Relaxed crystal structures

KCaBiCl6 (P-31c), relaxed in HSEsol:
{"group": "P-31c", "cell": {"a": 7.072, "c": 13.328}, "sites": [["K", "2b", 0, 0, 0], ["Ca", "2c", "1/3", "2/3", 0.25], ["Bi", "2d", "2/3", "1/3", 0.25], ["Cl", "12i", 0.0022, 0.3675, 0.6365]]}

K7AgCa8Bi8Cl48 (P-3), relaxed in HSEsol:
{"group": "P-3", "cell": {"a": 14.092, "c": 13.012}, "sites": [["K", "1a", 0, 0, 0], ["K", "3e", 0.5, 0, 0], ["K", "3f", 0.5, 0, 0.5], ["Ag", "1b", 0, 0, 0.5], ["Ca", "2d", "1/3", "2/3", 0.257], ["Ca", "6g", 0.1638, 0.3299, 0.7434], ["Bi", "2d", "1/3", "2/3", 0.749], ["Bi", "6g", 0.163, 0.3293, 0.2582], ["Cl", "6g", 0.0011, 0.187, 0.135], ["Cl", "6g", 0.0012, 0.8362, 0.3696], ["Cl", "6g", 0.0017, 0.6844, 0.6272], ["Cl", "6g", 0.0026, 0.6838, 0.1423], ["Cl", "6g", 0.1796, 0.4963, 0.1435], ["Cl", "6g", 0.1825, 0.5008, 0.6322], ["Cl", "6g", 0.1838, 0.6854, 0.8627], ["Cl", "6g", 0.1841, 0.6869, 0.3734]]}

K7LiCa8Bi8Cl48 (P1), relaxed in HSEsol:
{"group": "P1", "cell": {"a": 14.165, "b": 14.079, "c": 13.279, "alpha": 89.76, "beta": 89.57, "gamma": 59.95}, "sites": [["Li", "1a", 0.1489, 1.001, 0.05], ["K", "1a", 0.0036, 0.0006, 0.5017], ["K", "1a", 0.0003, 0.5029, -0.0007], ["K", "1a", 0.0011, 0.4989, 0.4997], ["K", "1a", 0.5041, 0.0009, -0.0023], ["K", "1a", 0.498, -0.0008, 0.5047], ["K", "1a", 0.5026, 0.4966, -0.0028], ["K", "1a", 0.4991, 0.5001, 0.504], ["Ca", "1a", 0.1697, 0.1695, 0.2545], ["Ca", "1a", 0.3333, 0.8304, 0.7562], ["Ca", "1a", 0.1601, 0.6759, 0.242], ["Ca", "1a", 0.3361, 0.3306, 0.7489], ["Ca", "1a", 0.6648, 0.1651, 0.2487], ["Ca", "1a", 0.8371, 0.8328, 0.751], ["Ca", "1a", 0.6733, 0.6593, 0.2501], ["Ca", "1a", 0.8322, 0.333, 0.751], ["Bi", "1a", 0.3403, 0.8295, 0.2553], ["Bi", "1a", 0.1646, 0.1682, 0.7565], ["Bi", "1a", 0.3319, 0.3404, 0.2488], ["Bi", "1a", 0.1651, 0.6662, 0.7506], ["Bi", "1a", 0.8296, 0.8366, 0.2497], ["Bi", "1a", 0.6696, 0.1665, 0.7491], ["Bi", "1a", 0.8369, 0.3249, 0.2446], ["Bi", "1a", 0.6668, 0.6683, 0.7508], ["Cl", "1a", 0.0037, 0.183, 0.6388], ["Cl", "1a", 0.5054, 0.8086, 0.3684], ["Cl", "1a", 0.3156, 0.0007, 0.6445], ["Cl", "1a", 0.1951, 0.9979, 0.3702], ["Cl", "1a", 0.1814, 0.3123, 0.6401], ["Cl", "1a", 0.3147, 0.685, 0.3603], ["Cl", "1a", 0.3142, 0.1841, 0.8684], ["Cl", "1a", 0.1837, 0.8329, 0.1351], ["Cl", "1a", 0.1804, -0.0032, 0.875], ["Cl", "1a", 0.3083, 1.0014, 0.1271], ["Cl", "1a", -0.0028, 0.3211, 0.8658], ["Cl", "1a", 0.5022, 0.6777, 0.1403], ["Cl", "1a", 0.0026, 0.681, 0.6348], ["Cl", "1a", 0.4977, 0.324, 0.3596], ["Cl", "1a", 0.3168, 0.4966, 0.6324], ["Cl", "1a", 0.1798, 0.5082, 0.3601], ["Cl", "1a", 0.1838, 0.8182, 0.639], ["Cl", "1a", 0.3211, 0.1863, 0.3635], ["Cl", "1a", 0.3169, 0.6773, 0.866], ["Cl", "1a", 0.1819, 0.3219, 0.1387], ["Cl", "1a", 0.1824, 0.498, 0.8624], ["Cl", "1a", 0.3148, 0.506, 0.1324], ["Cl", "1a", 0.0053, 0.8103, 0.8637], ["Cl", "1a", 0.4954, 0.1879, 0.1348], ["Cl", "1a", 0.501, 0.1799, 0.6352], ["Cl", "1a", 0.9963, 0.8262, 0.3581], ["Cl", "1a", 0.8213, 0.0001, 0.6359], ["Cl", "1a", 0.6778, 1.0004, 0.365], ["Cl", "1a", 0.6851, 0.3174, 0.633], ["Cl", "1a", 0.8199, 0.6763, 0.3637], ["Cl", "1a", 0.8119, 0.1835, 0.8623], ["Cl", "1a", 0.6799, 0.8179, 0.1391], ["Cl", "1a", 0.6832, 0.0011, 0.8624], ["Cl", "1a", 0.8117, 0.9964, 0.1352], ["Cl", "1a", 0.5011, 0.3157, 0.8626], ["Cl", "1a", 0.9951, 0.6876, 0.1335], ["Cl", "1a", 0.5007, 0.6836, 0.6384], ["Cl", "1a", 0.9966, 0.3153, 0.3637], ["Cl", "1a", 0.8163, 0.5024, 0.6369], ["Cl", "1a", 0.6896, 0.4849, 0.3578], ["Cl", "1a", 0.6845, 0.8178, 0.6375], ["Cl", "1a", 0.8185, 0.1789, 0.3607], ["Cl", "1a", 0.8152, 0.6831, 0.8647], ["Cl", "1a", 0.6842, 0.3159, 0.1347], ["Cl", "1a", 0.6824, 0.5021, 0.8649], ["Cl", "1a", 0.8207, 0.4934, 0.1326], ["Cl", "1a", 0.5, 0.8166, 0.8675], ["Cl", "1a", 1.0174, 0.1658, 0.1346]]}

K7LiCa8Bi8Cl48 (P-3), no spin, relaxed in HSEsol:
{"group": "P-3", "cell": {"a": 14.093, "c": 13.036}, "sites": [["K", "1a", 0, 0, 0], ["K", "3e", 0.5, 0, 0], ["K", "3f", 0.5, 0, 0.5], ["Li", "1b", 0, 0, 0.5], ["Ca", "2d", "1/3", "2/3", 0.2567], ["Ca", "6g", 0.164, 0.3301, 0.7438], ["Bi", "2d", "1/3", "2/3", 0.7487], ["Bi", "6g", 0.1632, 0.3295, 0.2576], ["Cl", "6g", 0.0009, 0.1867, 0.1351], ["Cl", "6g", 0.0009, 0.835, 0.3689], ["Cl", "6g", 0.0015, 0.6841, 0.6279], ["Cl", "6g", 0.0024, 0.6837, 0.142], ["Cl", "6g", 0.1799, 0.4966, 0.1431], ["Cl", "6g", 0.1824, 0.5007, 0.6324], ["Cl", "6g", 0.1838, 0.6852, 0.8626], ["Cl", "6g", 0.1839, 0.6867, 0.3727]]}

K7Ca8Bi8MgCl48 (P1), relaxed in HSEsol:
{"group": "P1", "cell": {"a": 13.914, "b": 14.167, "c": 12.967, "alpha": 90.16, "beta": 90.08, "gamma": 61.3}, "sites": [["Mg", "1a", 0.033, 0.9625, 0.0155], ["K", "1a", 0.0057, -0.0043, 0.4998], ["K", "1a", -0.0146, 0.5021, -0.0003], ["K", "1a", 0.0045, 0.4998, 0.494], ["K", "1a", 0.5096, -0.0075, -0.0014], ["K", "1a", 0.4975, 0.0127, 0.5], ["K", "1a", 0.5115, 0.5003, 0.0059], ["K", "1a", 0.4965, 0.5018, 0.492], ["Ca", "1a", 0.1561, 0.1633, 0.2288], ["Ca", "1a", 0.3333, 0.8287, 0.7556], ["Ca", "1a", 0.1754, 0.6546, 0.2447], ["Ca", "1a", 0.327, 0.3333, 0.7619], ["Ca", "1a", 0.6833, 0.1602, 0.2297], ["Ca", "1a", 0.8298, 0.8515, 0.762], ["Ca", "1a", 0.6648, 0.673, 0.2605], ["Ca", "1a", 0.8318, 0.3413, 0.7515], ["Bi", "1a", 0.3318, 0.8409, 0.2413], ["Bi", "1a", 0.1608, 0.1592, 0.7659], ["Bi", "1a", 0.3416, 0.3229, 0.2393], ["Bi", "1a", 0.1651, 0.6662, 0.7643], ["Bi", "1a", 0.8461, 0.8313, 0.2408], ["Bi", "1a", 0.6632, 0.1782, 0.7489], ["Bi", "1a", 0.8376, 0.3345, 0.2532], ["Bi", "1a", 0.6686, 0.6736, 0.7503], ["Cl", "1a", -0.0012, 0.183, 0.6406], ["Cl", "1a", 0.485, 0.8382, 0.3579], ["Cl", "1a", 0.3111, 0.0007, 0.6466], ["Cl", "1a", 0.1846, 1.0006, 0.3589], ["Cl", "1a", 0.1734, 0.3057, 0.6517], ["Cl", "1a", 0.3195, 0.6877, 0.3565], ["Cl", "1a", 0.3181, 0.177, 0.8746], ["Cl", "1a", 0.1733, 0.8138, 0.1148], ["Cl", "1a", 0.1607, -0.0202, 0.8729], ["Cl", "1a", 0.3247, 0.9989, 0.1257], ["Cl", "1a", -0.0007, 0.3116, 0.8776], ["Cl", "1a", 0.5004, 0.6919, 0.1326], ["Cl", "1a", -0.0073, 0.6906, 0.6521], ["Cl", "1a", 0.5118, 0.3039, 0.3527], ["Cl", "1a", 0.2968, 0.51, 0.6443], ["Cl", "1a", 0.2006, 0.4864, 0.3635], ["Cl", "1a", 0.1871, 0.802, 0.6366], ["Cl", "1a", 0.3196, 0.1744, 0.347], ["Cl", "1a", 0.3296, 0.6701, 0.868], ["Cl", "1a", 0.1799, 0.3169, 0.1248], ["Cl", "1a", 0.177, 0.4996, 0.8761], ["Cl", "1a", 0.3254, 0.4937, 0.1286], ["Cl", "1a", -0.0008, 0.8495, 0.8843], ["Cl", "1a", 0.5067, 0.1803, 0.1199], ["Cl", "1a", 0.487, 0.1979, 0.6342], ["Cl", "1a", 1.0136, 0.8073, 0.3625], ["Cl", "1a", 0.8135, 0.0102, 0.6358], ["Cl", "1a", 0.6916, 0.9981, 0.3467], ["Cl", "1a", 0.6795, 0.327, 0.6329], ["Cl", "1a", 0.8222, 0.7003, 0.367], ["Cl", "1a", 0.8138, 0.1885, 0.8642], ["Cl", "1a", 0.6901, 0.8157, 0.1335], ["Cl", "1a", 0.6782, 0.0174, 0.871], ["Cl", "1a", 0.8583, 0.9906, 0.1137], ["Cl", "1a", 0.4996, 0.3261, 0.8649], ["Cl", "1a", 1.0058, 0.6693, 0.1331], ["Cl", "1a", 0.5007, 0.6851, 0.6372], ["Cl", "1a", 1.014, 0.3092, 0.3643], ["Cl", "1a", 0.8311, 0.5075, 0.6469], ["Cl", "1a", 0.6726, 0.5365, 0.3963], ["Cl", "1a", 0.6791, 0.8314, 0.6419], ["Cl", "1a", 0.8364, 0.1653, 0.3515], ["Cl", "1a", 0.8101, 0.7008, 0.8746], ["Cl", "1a", 0.6895, 0.3191, 0.1275], ["Cl", "1a", 0.6874, 0.509, 0.8681], ["Cl", "1a", 0.812, 0.5094, 0.146], ["Cl", "1a", 0.5023, 0.8143, 0.8696], ["Cl", "1a", 1.0299, 0.1112, 0.1005]]}

K7Ca8Bi8MgCl48 (P1), relaxed in PBEsol:
{"group": "P1", "cell": {"a": 13.899, "b": 14.155, "c": 12.996, "alpha": 90.1, "beta": 90.12, "gamma": 61.2}, "sites": [["Mg", "1a", 0.0311, 0.9637, 0.0136], ["K", "1a", 0.0039, -0.0046, 0.5003], ["K", "1a", -0.0147, 0.5015, -0.0009], ["K", "1a", 0.0047, 0.5006, 0.4954], ["K", "1a", 0.5078, -0.0081, -0.0003], ["K", "1a", 0.4978, 0.0127, 0.4989], ["K", "1a", 0.5115, 0.4996, 0.0069], ["K", "1a", 0.4963, 0.4999, 0.4914], ["Ca", "1a", 0.1508, 0.1654, 0.2285], ["Ca", "1a", 0.3336, 0.8284, 0.755], ["Ca", "1a", 0.1752, 0.6543, 0.2437], ["Ca", "1a", 0.3269, 0.3337, 0.7621], ["Ca", "1a", 0.6831, 0.1604, 0.2287], ["Ca", "1a", 0.8286, 0.85, 0.7607], ["Ca", "1a", 0.6641, 0.6723, 0.2596], ["Ca", "1a", 0.8327, 0.3384, 0.7525], ["Bi", "1a", 0.33, 0.842, 0.2408], ["Bi", "1a", 0.1616, 0.1587, 0.7646], ["Bi", "1a", 0.3406, 0.3221, 0.2393], ["Bi", "1a", 0.165, 0.6667, 0.7632], ["Bi", "1a", 0.8455, 0.8307, 0.2401], ["Bi", "1a", 0.6633, 0.1765, 0.7499], ["Bi", "1a", 0.8386, 0.3342, 0.2534], ["Bi", "1a", 0.6688, 0.6712, 0.7502], ["Cl", "1a", -0.0017, 0.183, 0.6387], ["Cl", "1a", 0.4861, 0.838, 0.3578], ["Cl", "1a", 0.3134, -0.0009, 0.6453], ["Cl", "1a", 0.181, 1.002, 0.3585], ["Cl", "1a", 0.1742, 0.3076, 0.6501], ["Cl", "1a", 0.3193, 0.6868, 0.3559], ["Cl", "1a", 0.3178, 0.1777, 0.8754], ["Cl", "1a", 0.1734, 0.8142, 0.1141], ["Cl", "1a", 0.1609, -0.0191, 0.8718], ["Cl", "1a", 0.3191, 1.0016, 0.1236], ["Cl", "1a", -0.0003, 0.3097, 0.8785], ["Cl", "1a", 0.4994, 0.693, 0.1308], ["Cl", "1a", -0.0082, 0.6911, 0.6501], ["Cl", "1a", 0.5127, 0.3028, 0.3524], ["Cl", "1a", 0.299, 0.5081, 0.6433], ["Cl", "1a", 0.2001, 0.4872, 0.3637], ["Cl", "1a", 0.1876, 0.8032, 0.6348], ["Cl", "1a", 0.3173, 0.173, 0.3465], ["Cl", "1a", 0.3281, 0.672, 0.8698], ["Cl", "1a", 0.1778, 0.3173, 0.1244], ["Cl", "1a", 0.1769, 0.5004, 0.8764], ["Cl", "1a", 0.3239, 0.4932, 0.127], ["Cl", "1a", -0.0009, 0.8487, 0.8825], ["Cl", "1a", 0.5067, 0.1804, 0.1185], ["Cl", "1a", 0.4871, 0.1978, 0.6344], ["Cl", "1a", 1.0142, 0.8064, 0.3623], ["Cl", "1a", 0.8103, 0.0086, 0.6334], ["Cl", "1a", 0.6904, 0.9989, 0.346], ["Cl", "1a", 0.6799, 0.3256, 0.6333], ["Cl", "1a", 0.8212, 0.6982, 0.3671], ["Cl", "1a", 0.8191, 0.1825, 0.8645], ["Cl", "1a", 0.6902, 0.8138, 0.1313], ["Cl", "1a", 0.6778, 0.0144, 0.8714], ["Cl", "1a", 0.8565, 0.9895, 0.1125], ["Cl", "1a", 0.4991, 0.3254, 0.8668], ["Cl", "1a", 1.0064, 0.6702, 0.13], ["Cl", "1a", 0.4999, 0.6833, 0.6365], ["Cl", "1a", 1.0133, 0.3101, 0.3678], ["Cl", "1a", 0.8305, 0.5045, 0.6456], ["Cl", "1a", 0.6734, 0.5327, 0.3931], ["Cl", "1a", 0.6793, 0.829, 0.6403], ["Cl", "1a", 0.8349, 0.1656, 0.3523], ["Cl", "1a", 0.8112, 0.6992, 0.8742], ["Cl", "1a", 0.6937, 0.3157, 0.124], ["Cl", "1a", 0.689, 0.5058, 0.8697], ["Cl", "1a", 0.811, 0.5094, 0.1441], ["Cl", "1a", 0.5018, 0.8132, 0.8701], ["Cl", "1a", 1.0248, 0.1139, 0.0989]]}

K7Ca8Bi8CdCl48 (P-3), relaxed in r2SCAN:
{"group": "P-3", "cell": {"a": 14.216, "c": 13.212}, "sites": [["K", "1a", 0, 0, 0], ["K", "3e", 0.5, 0, 0], ["K", "3f", 0.5, 0, 0.5], ["Ca", "2d", "1/3", "2/3", 0.2521], ["Ca", "6g", 0.1659, 0.3318, 0.7471], ["Bi", "2d", "1/3", "2/3", 0.7487], ["Bi", "6g", 0.1657, 0.3321, 0.2524], ["Cd", "1b", 0, 0, 0.5], ["Cl", "6g", 0.0005, 0.6828, 0.1374], ["Cl", "6g", 0.0008, 0.1847, 0.1342], ["Cl", "6g", 0.0006, 0.3177, 0.3679], ["Cl", "6g", 0.0015, 0.8264, 0.3671], ["Cl", "6g", 0.182, 0.4984, 0.1367], ["Cl", "6g", 0.183, 0.5001, 0.6327], ["Cl", "6g", 0.183, 0.6829, 0.8635], ["Cl", "6g", 0.1825, 0.6839, 0.3677]]}

K7Ca8Bi8CuCl48 (P1), relaxed in HSEsol:
{"group": "P1", "cell": {"a": 14.188, "b": 14.064, "c": 13.23, "alpha": 89.63, "beta": 89.4, "gamma": 59.95}, "sites": [["Cu", "1a", 0.1637, 1.0008, 0.0571], ["K", "1a", 0.0073, 0.002, 0.5023], ["K", "1a", 0, 0.5067, -0.0001], ["K", "1a", 0.0027, 0.4949, 0.4998], ["K", "1a", 0.5098, 0.0015, -0.0023], ["K", "1a", 0.4932, -0.001, 0.5057], ["K", "1a", 0.5031, 0.4938, -0.002], ["K", "1a", 0.4999, 0.5023, 0.5049], ["Ca", "1a", 0.1727, 0.1679, 0.253], ["Ca", "1a", 0.3319, 0.8305, 0.7639], ["Ca", "1a", 0.1579, 0.6814, 0.2403], ["Ca", "1a", 0.3377, 0.3285, 0.7488], ["Ca", "1a", 0.6618, 0.1667, 0.2507], ["Ca", "1a", 0.8383, 0.8317, 0.7483], ["Ca", "1a", 0.6774, 0.6546, 0.2505], ["Ca", "1a", 0.8316, 0.3345, 0.7527], ["Bi", "1a", 0.345, 0.8276, 0.2554], ["Bi", "1a", 0.1634, 0.1688, 0.7637], ["Bi", "1a", 0.3289, 0.3448, 0.2499], ["Bi", "1a", 0.1657, 0.6646, 0.7499], ["Bi", "1a", 0.8279, 0.8379, 0.2519], ["Bi", "1a", 0.6711, 0.1661, 0.747], ["Bi", "1a", 0.8407, 0.3193, 0.2425], ["Bi", "1a", 0.6652, 0.67, 0.7523], ["Cl", "1a", 0.0051, 0.1828, 0.6432], ["Cl", "1a", 0.5091, 0.8019, 0.3711], ["Cl", "1a", 0.3136, 0.001, 0.6514], ["Cl", "1a", 0.2014, 0.9961, 0.3714], ["Cl", "1a", 0.1814, 0.3096, 0.6435], ["Cl", "1a", 0.3141, 0.6862, 0.3593], ["Cl", "1a", 0.3145, 0.1845, 0.8723], ["Cl", "1a", 0.1872, 0.8368, 0.1321], ["Cl", "1a", 0.1793, -0.0034, 0.8861], ["Cl", "1a", 0.3204, 1.001, 0.1297], ["Cl", "1a", -0.0058, 0.3255, 0.8687], ["Cl", "1a", 0.5062, 0.673, 0.1417], ["Cl", "1a", 0.0042, 0.679, 0.6328], ["Cl", "1a", 0.4952, 0.3284, 0.3601], ["Cl", "1a", 0.3183, 0.4946, 0.6313], ["Cl", "1a", 0.1762, 0.514, 0.3597], ["Cl", "1a", 0.1838, 0.8204, 0.6429], ["Cl", "1a", 0.3176, 0.1915, 0.3662], ["Cl", "1a", 0.3156, 0.6745, 0.8687], ["Cl", "1a", 0.1807, 0.3246, 0.1394], ["Cl", "1a", 0.1833, 0.4963, 0.862], ["Cl", "1a", 0.3117, 0.5099, 0.1312], ["Cl", "1a", 0.0055, 0.8066, 0.8637], ["Cl", "1a", 0.4926, 0.1917, 0.1359], ["Cl", "1a", 0.5019, 0.1774, 0.6348], ["Cl", "1a", 0.9949, 0.832, 0.3566], ["Cl", "1a", 0.8241, -0.0005, 0.634], ["Cl", "1a", 0.674, 1.0014, 0.3669], ["Cl", "1a", 0.6865, 0.3186, 0.6319], ["Cl", "1a", 0.8219, 0.6736, 0.3649], ["Cl", "1a", 0.8105, 0.184, 0.8624], ["Cl", "1a", 0.6812, 0.8161, 0.1408], ["Cl", "1a", 0.687, 0.0004, 0.8615], ["Cl", "1a", 0.8053, 0.9977, 0.1347], ["Cl", "1a", 0.5027, 0.3136, 0.862], ["Cl", "1a", 0.9929, 0.6922, 0.1333], ["Cl", "1a", 0.4976, 0.6861, 0.6421], ["Cl", "1a", 0.9982, 0.3104, 0.3635], ["Cl", "1a", 0.8143, 0.5043, 0.6374], ["Cl", "1a", 0.6954, 0.4781, 0.3573], ["Cl", "1a", 0.6827, 0.8196, 0.6375], ["Cl", "1a", 0.8195, 0.1761, 0.3602], ["Cl", "1a", 0.8141, 0.6844, 0.8649], ["Cl", "1a", 0.6851, 0.3143, 0.1345], ["Cl", "1a", 0.6811, 0.5033, 0.8667], ["Cl", "1a", 0.8242, 0.4898, 0.1319], ["Cl", "1a", 0.5001, 0.8168, 0.8719], ["Cl", "1a", 1.0249, 0.157, 0.1328]]}

K7Ca8Bi8ZnCl48 (P1), relaxed in HSEsol:
{"group": "P1", "cell": {"a": 14.147, "b": 14.093, "c": 13.207, "alpha": 89.9, "beta": 89.73, "gamma": 59.94}, "sites": [["Zn", "1a", 0.0498, 0.9968, 0.0196], ["K", "1a", 0.0056, 0.0035, 0.5014], ["K", "1a", 0.0008, 0.5073, -0.0001], ["K", "1a", 0.0021, 0.4948, 0.4988], ["K", "1a", 0.5085, 0.0008, -0.0022], ["K", "1a", 0.494, 0.0011, 0.503], ["K", "1a", 0.5012, 0.4979, -0.0014], ["K", "1a", 0.5, 0.5027, 0.5022], ["Ca", "1a", 0.1736, 0.1641, 0.2483], ["Ca", "1a", 0.3299, 0.8332, 0.761], ["Ca", "1a", 0.1625, 0.6764, 0.2446], ["Ca", "1a", 0.339, 0.3299, 0.75], ["Ca", "1a", 0.6637, 0.1667, 0.2503], ["Ca", "1a", 0.8375, 0.8328, 0.7496], ["Ca", "1a", 0.6756, 0.6598, 0.2472], ["Ca", "1a", 0.8321, 0.3359, 0.7518], ["Bi", "1a", 0.3427, 0.8319, 0.2505], ["Bi", "1a", 0.1644, 0.1702, 0.7605], ["Bi", "1a", 0.3299, 0.3409, 0.2487], ["Bi", "1a", 0.1661, 0.6653, 0.7494], ["Bi", "1a", 0.8318, 0.8375, 0.2519], ["Bi", "1a", 0.6731, 0.1657, 0.7496], ["Bi", "1a", 0.8373, 0.3247, 0.2428], ["Bi", "1a", 0.6644, 0.6708, 0.7515], ["Cl", "1a", 0.0045, 0.1863, 0.6395], ["Cl", "1a", 0.5067, 0.8069, 0.3669], ["Cl", "1a", 0.3141, 0.0018, 0.6484], ["Cl", "1a", 0.1975, 0.9967, 0.3688], ["Cl", "1a", 0.1836, 0.3108, 0.6417], ["Cl", "1a", 0.3181, 0.6839, 0.3588], ["Cl", "1a", 0.3162, 0.1851, 0.8707], ["Cl", "1a", 0.1798, 0.8352, 0.1316], ["Cl", "1a", 0.1757, 0.0007, 0.883], ["Cl", "1a", 0.3325, 0.9977, 0.1394], ["Cl", "1a", -0.004, 0.3262, 0.8673], ["Cl", "1a", 0.5055, 0.6789, 0.1357], ["Cl", "1a", 0.0026, 0.6788, 0.6345], ["Cl", "1a", 0.4956, 0.325, 0.361], ["Cl", "1a", 0.3195, 0.4957, 0.6326], ["Cl", "1a", 0.1782, 0.5087, 0.3602], ["Cl", "1a", 0.1825, 0.82, 0.6404], ["Cl", "1a", 0.315, 0.1916, 0.3659], ["Cl", "1a", 0.3148, 0.6787, 0.8684], ["Cl", "1a", 0.1812, 0.321, 0.1359], ["Cl", "1a", 0.1844, 0.4981, 0.8627], ["Cl", "1a", 0.3129, 0.5065, 0.1316], ["Cl", "1a", 0.0064, 0.8109, 0.8639], ["Cl", "1a", 0.4956, 0.1883, 0.1352], ["Cl", "1a", 0.5046, 0.1775, 0.637], ["Cl", "1a", 0.9985, 0.8261, 0.3619], ["Cl", "1a", 0.8233, -0.0004, 0.6348], ["Cl", "1a", 0.6769, 1.0017, 0.3661], ["Cl", "1a", 0.6856, 0.3181, 0.6335], ["Cl", "1a", 0.8217, 0.6769, 0.3637], ["Cl", "1a", 0.8193, 0.1811, 0.8626], ["Cl", "1a", 0.6856, 0.8169, 0.1371], ["Cl", "1a", 0.6886, 0.0011, 0.8646], ["Cl", "1a", 0.8166, 0.9983, 0.1382], ["Cl", "1a", 0.5048, 0.3145, 0.8642], ["Cl", "1a", 0.9962, 0.6911, 0.1338], ["Cl", "1a", 0.4965, 0.6873, 0.6406], ["Cl", "1a", 1.0003, 0.3107, 0.3596], ["Cl", "1a", 0.8135, 0.505, 0.636], ["Cl", "1a", 0.693, 0.4857, 0.3569], ["Cl", "1a", 0.6811, 0.8211, 0.6381], ["Cl", "1a", 0.8171, 0.1826, 0.3624], ["Cl", "1a", 0.8144, 0.6852, 0.8651], ["Cl", "1a", 0.6826, 0.3161, 0.134], ["Cl", "1a", 0.6806, 0.5042, 0.8655], ["Cl", "1a", 0.8229, 0.4924, 0.1304], ["Cl", "1a", 0.4992, 0.818, 0.8701], ["Cl", "1a", 1.0158, 0.157, 0.1311]]}

K7Ca8Bi8CrCl48 (P1), relaxed in HSEsol:
{"group": "P1", "cell": {"a": 14.123, "b": 14.057, "c": 13.088, "alpha": 91.25, "beta": 90.57, "gamma": 60.15}, "sites": [["Cr", "1a", 0.0513, 0.9716, 0.0003], ["K", "1a", 0.0054, -0.0024, 0.5], ["K", "1a", -0.0007, 0.5003, 0.0001], ["K", "1a", 0.0003, 0.4979, 0.4987], ["K", "1a", 0.5049, 0, -0.0003], ["K", "1a", 0.4961, -0.0024, 0.5016], ["K", "1a", 0.5037, 0.4941, 0.0002], ["K", "1a", 0.4971, 0.504, 0.4993], ["Ca", "1a", 0.167, 0.1571, 0.2362], ["Ca", "1a", 0.3351, 0.8344, 0.7538], ["Ca", "1a", 0.1627, 0.6685, 0.2445], ["Ca", "1a", 0.3302, 0.3346, 0.7538], ["Ca", "1a", 0.6638, 0.1615, 0.2517], ["Ca", "1a", 0.8392, 0.8425, 0.7651], ["Ca", "1a", 0.6732, 0.6543, 0.2451], ["Ca", "1a", 0.8288, 0.3376, 0.7502], ["Bi", "1a", 0.3374, 0.8283, 0.2445], ["Bi", "1a", 0.1608, 0.1683, 0.7562], ["Bi", "1a", 0.3288, 0.3327, 0.2486], ["Bi", "1a", 0.1687, 0.672, 0.7625], ["Bi", "1a", 0.8312, 0.832, 0.2506], ["Bi", "1a", 0.6658, 0.1708, 0.7489], ["Bi", "1a", 0.838, 0.3159, 0.2348], ["Bi", "1a", 0.67, 0.6731, 0.7522], ["Cl", "1a", -0.0016, 0.187, 0.6338], ["Cl", "1a", 0.5028, 0.807, 0.3623], ["Cl", "1a", 0.3117, 0.0023, 0.639], ["Cl", "1a", 0.1917, 0.995, 0.3625], ["Cl", "1a", 0.1744, 0.318, 0.6433], ["Cl", "1a", 0.3173, 0.6818, 0.3584], ["Cl", "1a", 0.3133, 0.1845, 0.869], ["Cl", "1a", 0.1749, 0.8241, 0.129], ["Cl", "1a", 0.1708, -0.0004, 0.8692], ["Cl", "1a", 0.326, 0.9889, 0.1278], ["Cl", "1a", -0.0049, 0.318, 0.871], ["Cl", "1a", 0.5032, 0.6768, 0.129], ["Cl", "1a", 0.0024, 0.6835, 0.6515], ["Cl", "1a", 0.4941, 0.3175, 0.3654], ["Cl", "1a", 0.3116, 0.5071, 0.6441], ["Cl", "1a", 0.178, 0.5031, 0.3618], ["Cl", "1a", 0.1888, 0.8095, 0.6369], ["Cl", "1a", 0.3137, 0.1807, 0.358], ["Cl", "1a", 0.3264, 0.6826, 0.8703], ["Cl", "1a", 0.1816, 0.3124, 0.1291], ["Cl", "1a", 0.1838, 0.505, 0.8738], ["Cl", "1a", 0.3161, 0.4965, 0.1335], ["Cl", "1a", 0.0075, 0.8472, 0.8781], ["Cl", "1a", 0.4957, 0.1833, 0.1337], ["Cl", "1a", 0.4942, 0.1849, 0.6348], ["Cl", "1a", 0.999, 0.8162, 0.3659], ["Cl", "1a", 0.8211, 0.0009, 0.6386], ["Cl", "1a", 0.6788, 0.9975, 0.3674], ["Cl", "1a", 0.678, 0.3218, 0.633], ["Cl", "1a", 0.8198, 0.6742, 0.3628], ["Cl", "1a", 0.8132, 0.1865, 0.8627], ["Cl", "1a", 0.683, 0.8116, 0.1356], ["Cl", "1a", 0.6811, 0.0122, 0.8708], ["Cl", "1a", 0.8181, 0.9916, 0.1381], ["Cl", "1a", 0.499, 0.3175, 0.8667], ["Cl", "1a", 0.9953, 0.6855, 0.1301], ["Cl", "1a", 0.5049, 0.6887, 0.6342], ["Cl", "1a", 1.0001, 0.3102, 0.3501], ["Cl", "1a", 0.8186, 0.5035, 0.6374], ["Cl", "1a", 0.6913, 0.4801, 0.3514], ["Cl", "1a", 0.6875, 0.8245, 0.6446], ["Cl", "1a", 0.8186, 0.1798, 0.3616], ["Cl", "1a", 0.8176, 0.6911, 0.873], ["Cl", "1a", 0.6794, 0.3066, 0.1299], ["Cl", "1a", 0.6792, 0.5092, 0.864], ["Cl", "1a", 0.8192, 0.4859, 0.1244], ["Cl", "1a", 0.5014, 0.8212, 0.8678], ["Cl", "1a", 1.0089, 0.1394, 0.1226]]}
